Relaxed structures from a DFT study of Gd on Si's site in SiC (P63mc)

They can include metastable forms and reference structures, such as a clean host or a free molecule. Learned potentials proposed many of the starting structures, and made any amorphous part.

A periodic cell (C48GdSi47, charge +1, net moment 2 μB), relaxed in DD-RSH-CAM:
96
Lattice="0 0 10.0772 9.2335 5.3309 0 0 10.6619 0" pbc="T T T"
Si 4.625 2.673 0.006
Si 1.577 2.755 0.028
Si 3.078 5.333 0.02
Si 6.072 5.336 0.018
Si 1.587 7.92 0.021
Si 4.611 7.999 0.005
Si 7.649 8.072 0.018
Si 3.174 10.65 0.028
Si 6.154 10.663 0.021
Si 9.231 10.655 0.005
Si 7.65 13.253 0.021
C 1.537 2.668 1.901
C 4.616 2.667 1.887
C 3.075 5.331 1.897
C 6.152 5.33 1.898
C 1.54 7.996 1.899
C 4.616 7.996 1.888
C 7.694 8 1.898
C 3.078 10.66 1.901
C 6.153 10.663 1.898
C 9.232 10.663 1.887
C 7.691 13.327 1.9
C 9.231 5.331 2.084
Si 3.078 1.779 2.523
Si 4.611 4.439 2.526
Si 1.534 4.45 2.528
Si 3.082 7.107 2.527
Si 6.153 7.108 2.524
Si 4.62 9.767 2.528
Si 7.694 9.778 2.526
Si 6.147 12.438 2.527
Si 9.231 12.437 2.524
Si 7.695 4.446 2.561
Si 9.228 7.102 2.56
Si 1.53 9.775 2.561
C 3.074 1.776 4.414
C 4.606 4.436 4.411
C 1.536 4.457 4.412
C 3.088 7.104 4.412
C 6.159 7.106 4.415
C 4.627 9.766 4.412
C 7.695 9.786 4.411
C 6.144 12.435 4.412
C 9.232 12.444 4.416
C 7.673 4.431 4.457
C 9.232 7.13 4.456
C 1.556 9.763 4.456
Si 1.542 2.686 5.026
Si 4.612 2.664 5.036
Si 3.078 5.332 5.034
Si 6.137 5.325 5.032
Si 9.231 5.331 5.04
Si 1.553 7.984 5.03
Si 4.623 7.993 5.038
Si 7.69 8.016 5.031
Si 3.097 10.655 5.026
Si 6.156 10.663 5.034
Si 9.232 10.669 5.037
Si 7.679 13.316 5.032
C 1.546 2.698 6.905
C 4.614 2.665 6.927
C -0.001 5.333 6.928
C 3.078 5.33 6.919
C 6.125 5.323 6.909
C 1.563 7.974 6.907
C 4.619 7.996 6.928
C 7.687 8.03 6.908
C 3.109 10.653 6.905
C 6.154 10.663 6.919
C 7.671 13.305 6.91
C 9.232 5.331 7.02
Si 1.616 0.933 7.476
Si -0.001 3.56 7.549
Si 7.613 6.269 7.504
Si 0.001 8.792 7.496
Si 3.083 8.882 7.549
Si 3.089 3.567 7.553
Si 6.152 3.553 7.55
Si 1.545 6.205 7.555
Si 4.601 6.223 7.557
Si 6.146 8.898 7.557
Si 7.688 11.535 7.555
Si 4.633 11.555 7.553
C 1.92 1.108 9.323
C 7.358 6.422 9.341
C 0.007 8.476 9.335
C 1.553 6.172 9.45
C 4.659 11.568 9.45
C 3.114 3.587 9.45
C 6.17 3.564 9.451
C 4.56 6.231 9.452
C 3.069 8.889 9.45
C 6.12 8.928 9.451
C 9.23 8.874 9.45
C 7.678 11.497 9.451
Gd 0.018 10.665 9.859

A periodic cell (C48GdSi47, net moment 1 μB), relaxed in DD-RSH-CAM:
96
Lattice="0 0 10.0772 9.2335 5.3309 0 0 10.6619 0" pbc="T T T"
Si 1.573 2.695 0
Si 4.618 2.676 0.003
Si 3.086 5.326 0.015
Si 1.611 7.909 0.02
Si 4.616 8.006 0.003
Si 9.231 10.642 0.004
Si 3.123 10.698 0
Si 6.142 10.658 0.015
Si 7.624 13.232 0.019
C 1.539 2.672 1.9
C 4.614 2.671 1.89
C 0 5.334 1.89
C 3.076 5.336 1.898
C 6.152 5.336 1.896
C 1.54 8.002 1.898
C 4.618 8.001 1.89
C 7.694 8.005 1.898
C 3.079 10.666 1.898
C 6.154 10.667 1.898
C 7.693 13.332 1.897
C 9.232 5.341 2.148
Si 3.072 1.781 2.526
Si 1.538 4.445 2.525
Si 4.613 4.444 2.524
Si 3.087 7.109 2.526
Si 6.159 7.113 2.525
Si 4.616 9.775 2.525
Si 7.692 9.778 2.524
Si 6.142 12.439 2.525
Si 9.232 12.438 2.521
Si 7.69 4.455 2.574
Si 9.231 7.114 2.567
Si 1.539 9.788 2.574
C 3.071 1.775 4.422
C 4.607 4.436 4.412
C 1.537 4.452 4.413
C 3.091 7.102 4.411
C 6.16 7.106 4.421
C 4.622 9.767 4.414
C 7.694 9.785 4.413
C 6.139 12.432 4.41
C 9.232 12.443 4.413
C 7.667 4.428 4.462
C 9.231 7.136 4.466
C 1.561 9.759 4.464
Si 1.539 2.683 5.048
Si 4.608 2.663 5.042
Si 0 5.335 5.039
Si 3.078 5.328 5.037
Si 6.136 5.326 5.045
Si 1.559 7.982 5.029
Si 4.625 7.994 5.044
Si 7.692 8.016 5.047
Si 3.094 10.656 5.048
Si 6.153 10.659 5.037
Si 7.673 13.312 5.027
Si 9.232 5.331 5.051
C 1.544 2.686 6.918
C -0.001 5.329 6.929
C 3.078 5.326 6.923
C 6.129 5.326 6.916
C 1.565 7.966 6.901
C 4.618 7.993 6.935
C 7.688 8.018 6.916
C 3.1 10.656 6.92
C 6.152 10.657 6.923
C 4.614 13.324 6.933
C 7.666 13.294 6.899
C 9.231 15.981 7.01
Si 6.153 3.556 7.549
Si 9.232 14.125 7.457
Si 1.603 0.925 7.554
Si -0.001 3.55 7.559
Si 3.083 3.559 7.569
Si 1.546 6.199 7.555
Si 4.605 6.218 7.569
Si 7.625 6.26 7.551
Si 3.082 8.885 7.551
Si 6.151 8.891 7.569
Si 7.687 11.528 7.555
Si 4.627 11.551 7.568
C 0.004 8.368 9.288
C 1.784 1.042 9.367
C 6.173 3.572 9.45
C 7.441 6.385 9.364
C 0 3.55 9.454
C 3.108 3.592 9.463
C 1.553 6.165 9.453
C 4.564 6.232 9.463
C 3.071 8.897 9.451
C 6.126 8.931 9.463
C 7.678 11.489 9.454
C 4.663 11.57 9.463
Gd 9.225 15.856 9.966
Si 6.104 5.37 10.076
Si 7.656 8.036 10.076

A periodic cell (C48GdSi47, charge -1), relaxed in DD-RSH-CAM:
96
Lattice="0 0 10.0772 9.2335 5.3309 0 0 10.6619 0" pbc="T T T"
Si 3.08 5.331 0.008
Si 6.156 10.665 0.009
C 1.54 2.662 1.886
C 4.619 2.67 1.883
C 0.001 5.327 1.883
C 3.078 5.332 1.894
C 6.158 5.337 1.886
C 1.536 7.997 1.885
C 4.614 8 1.882
C 7.696 7.996 1.884
C 3.074 10.663 1.886
C 6.155 10.663 1.894
C 7.696 13.33 1.887
C 0 0.001 2.207
Si 1.538 4.44 2.515
Si 4.618 4.444 2.514
Si 3.077 7.109 2.515
Si 6.154 7.112 2.516
Si 4.614 9.775 2.515
Si 7.693 9.774 2.515
Si 3.079 12.438 2.516
Si 6.153 12.44 2.515
Si 9.231 12.437 2.515
Si 7.688 4.441 2.58
Si 9.232 7.112 2.579
Si 1.54 9.77 2.579
C 3.074 1.774 4.413
C 4.607 4.438 4.404
C 1.54 4.453 4.405
C 3.088 7.103 4.404
C 6.16 7.109 4.412
C 4.625 9.768 4.405
C 7.696 9.787 4.405
C 6.144 12.435 4.405
C 9.231 12.443 4.412
C 0 1.812 4.468
C 7.663 4.426 4.468
C 1.566 9.754 4.468
Si 1.543 2.686 5.043
Si 4.611 2.665 5.034
Si 0.003 5.337 5.035
Si 3.078 5.332 5.033
Si 6.136 5.327 5.041
Si 1.554 7.981 5.042
Si 4.622 7.995 5.035
Si 7.693 8.019 5.042
Si 3.095 10.653 5.041
Si 6.156 10.663 5.031
Si 7.678 13.316 5.041
Si -0.001 0.001 5.054
C 1.549 2.695 6.908
C 4.615 2.664 6.923
C 0.001 5.334 6.924
C 3.079 5.33 6.918
C 6.124 5.327 6.906
C 1.558 7.973 6.907
C 4.618 7.997 6.924
C 7.684 8.029 6.907
C 3.107 10.655 6.907
C 6.155 10.664 6.916
C 7.673 13.305 6.907
C 9.231 5.331 6.987
Si 1.604 0.925 7.532
Si 0.001 3.554 7.55
Si 6.157 3.557 7.549
Si 7.629 6.26 7.531
Si 0 8.81 7.531
Si 3.077 8.884 7.55
Si 3.088 3.562 7.565
Si 1.545 6.208 7.565
Si 4.605 6.223 7.565
Si 6.148 8.897 7.564
Si 7.692 11.54 7.564
Si 4.628 11.554 7.564
C 1.845 1.065 9.326
C 7.385 6.403 9.324
C 0.002 8.528 9.325
C 0.001 3.538 9.446
C 6.176 3.567 9.445
C 3.063 8.893 9.446
C 3.125 3.598 9.458
C 1.561 6.156 9.458
C 4.555 6.236 9.457
C 6.112 8.938 9.456
C 7.678 11.491 9.456
C 4.679 11.569 9.457
Gd 9.228 5.329 10.012
Si 1.595 2.703 10.057
Si 4.634 2.675 10.07
Si -0.001 5.315 10.069
Si 6.094 5.362 10.057
Si 1.546 7.927 10.056
Si 4.601 8.007 10.068
Si 7.638 8.041 10.056
Si 3.139 10.691 10.057
Si 7.689 13.26 10.058

A periodic cell (C48GdSi47, net moment 1 μB), relaxed in DD-RSH-CAM:
96
Lattice="0 0 10.0772 9.2335 5.3309 0 0 10.6619 0" pbc="T T T"
Si 4.636 2.678 0
Si 1.583 2.771 0.016
Si 3.071 5.338 0.012
Si 3.191 10.646 0.016
Si 6.157 10.654 0.012
C 1.53 2.659 1.895
C 4.612 2.664 1.885
C 3.068 5.326 1.893
C 6.146 5.327 1.893
C 1.53 7.992 1.891
C 4.606 7.992 1.885
C 7.687 7.992 1.891
C 3.066 10.657 1.894
C 6.145 10.658 1.893
C 9.223 10.656 1.885
C 7.684 13.323 1.893
C 9.22 5.324 2.154
Si 3.076 1.776 2.519
Si 1.527 4.447 2.522
Si 4.608 4.44 2.519
Si 3.069 7.103 2.52
Si 6.146 7.102 2.52
Si 4.613 9.762 2.522
Si 7.684 9.77 2.519
Si 6.147 12.435 2.52
Si 9.221 12.435 2.52
Si 7.681 4.436 2.57
Si 9.216 7.103 2.577
Si 1.524 9.761 2.577
C 3.07 1.773 4.411
C 4.603 4.435 4.408
C 1.532 4.453 4.407
C 3.08 7.102 4.408
C 6.152 7.104 4.415
C 4.621 9.764 4.407
C 7.69 9.78 4.408
C 6.141 12.432 4.408
C 9.227 12.439 4.415
C 7.666 4.428 4.467
C 9.228 7.133 4.466
C 1.556 9.757 4.466
Si 1.538 2.686 5.028
Si 4.61 2.663 5.033
Si 3.074 5.331 5.031
Si 6.134 5.324 5.041
Si 1.546 7.98 5.042
Si 4.616 7.989 5.037
Si 7.684 8.012 5.042
Si 3.094 10.651 5.028
Si 6.153 10.66 5.03
Si 9.227 10.666 5.037
Si 7.676 13.314 5.041
Si 9.229 5.329 5.055
C 1.548 2.703 6.901
C 4.616 2.665 6.923
C 3.075 5.333 6.916
C 6.126 5.324 6.911
C 1.551 7.974 6.914
C 4.614 7.995 6.927
C 7.68 8.021 6.913
C 3.114 10.651 6.901
C 6.156 10.66 6.915
C 9.23 10.661 6.927
C 7.672 13.307 6.911
C 0.001 0.002 7.01
Si 1.612 0.931 7.456
Si 3.092 3.57 7.548
Si 7.62 6.258 7.542
Si 3.074 8.878 7.548
Si 9.225 8.886 7.547
Si 4.637 11.554 7.548
Si 9.228 14.134 7.543
Si 6.156 3.555 7.554
Si 1.54 6.206 7.563
Si 4.603 6.221 7.563
Si 6.144 8.894 7.563
Si 7.689 11.539 7.563
C 1.987 1.147 9.284
C 3.123 3.59 9.446
C 6.165 3.561 9.45
C 7.415 6.367 9.355
C 3.052 8.886 9.447
C 9.222 8.862 9.447
C 4.668 11.571 9.445
C 9.22 13.904 9.356
C 1.546 6.159 9.456
C 4.556 6.225 9.456
C 6.108 8.924 9.455
C 7.669 11.497 9.456
Gd 0.104 0.063 9.956
Si 6.093 5.347 10.072
Si 1.531 7.925 10.072
Si 4.598 7.992 10.075
Si 7.628 8.028 10.072
Si 9.219 10.649 10.075
Si 7.677 13.268 10.072

A periodic cell (C48GdSi47, charge +1), relaxed in DD-RSH-CAM:
96
Lattice="0 0 10.0772 9.2335 5.3309 0 0 10.6619 0" pbc="T T T"
Si 1.568 2.66 0.011
Si 0.021 5.315 0.008
Si 3.092 5.299 0.024
Si 6.05 5.344 0.043
Si 1.643 7.906 0.036
Si 4.617 8.02 0.008
Si 7.666 8.127 0.033
Si 3.09 10.686 0.011
Si 6.136 10.684 0.022
Si 7.659 13.22 0.042
Si 4.625 13.329 0.013
C 1.546 2.665 1.902
C 0.01 5.332 1.889
C 3.086 5.328 1.899
C 6.162 5.333 1.909
C 1.556 7.994 1.906
C 4.625 8 1.889
C 7.702 8.007 1.905
C 3.083 10.664 1.902
C 6.159 10.667 1.899
C 4.626 13.33 1.894
C 7.704 13.327 1.908
C 0.002 10.66 2.071
Si 1.544 4.437 2.527
Si 4.615 4.435 2.535
Si 0.014 7.102 2.528
Si 3.095 7.103 2.531
Si 6.16 7.118 2.528
Si 4.617 9.776 2.527
Si 7.7 9.786 2.53
Si 3.08 12.437 2.53
Si 6.151 12.437 2.534
Si 0.011 1.767 2.553
Si 1.538 9.785 2.553
Si 7.708 15.109 2.577
C 1.541 4.447 4.415
C 4.613 4.435 4.417
C 0.006 7.111 4.418
C 3.096 7.099 4.414
C 6.163 7.107 4.418
C 4.624 9.769 4.415
C 7.699 9.789 4.414
C 3.079 12.437 4.425
C 6.149 12.435 4.417
C 0.002 1.793 4.458
C 1.556 9.764 4.458
C 7.678 15.091 4.463
Si 1.545 2.675 5.047
Si 0.007 5.334 5.039
Si 3.08 5.326 5.035
Si 6.141 5.326 5.033
Si 1.562 7.985 5.024
Si 4.626 7.997 5.039
Si 7.699 8.017 5.026
Si 3.092 10.658 5.047
Si 6.154 10.662 5.035
Si 4.615 13.323 5.045
Si 7.685 13.312 5.032
Si 0 10.659 5.054
C 1.544 2.677 6.924
C 0.004 5.33 6.929
C 3.079 5.32 6.921
C 6.12 5.325 6.913
C 1.578 7.965 6.901
C 4.621 7.996 6.93
C 7.689 8.042 6.902
C 3.093 10.657 6.924
C 6.149 10.664 6.921
C 4.618 13.326 6.937
C 7.674 13.295 6.913
C 9.216 15.98 7.036
Si 4.595 6.223 7.549
Si 7.606 6.285 7.48
Si 0.015 8.77 7.478
Si 7.69 11.524 7.55
Si 6.157 14.213 7.548
Si 0.01 3.556 7.556
Si 3.085 3.553 7.567
Si 1.553 6.199 7.552
Si 3.088 8.888 7.557
Si 6.146 8.904 7.555
Si 1.596 11.58 7.574
Si 4.622 11.553 7.567
C 7.305 6.511 9.339
C 0.064 8.39 9.337
C 1.575 6.167 9.446
C 4.566 6.244 9.446
C 6.127 8.943 9.448
C 7.692 11.486 9.447
C 1.694 11.638 9.403
C 0.013 3.551 9.455
C 3.108 3.565 9.462
C 3.086 8.894 9.455
C 4.643 11.568 9.462
C 6.206 14.24 9.454
Gd 8.987 15.843 9.849
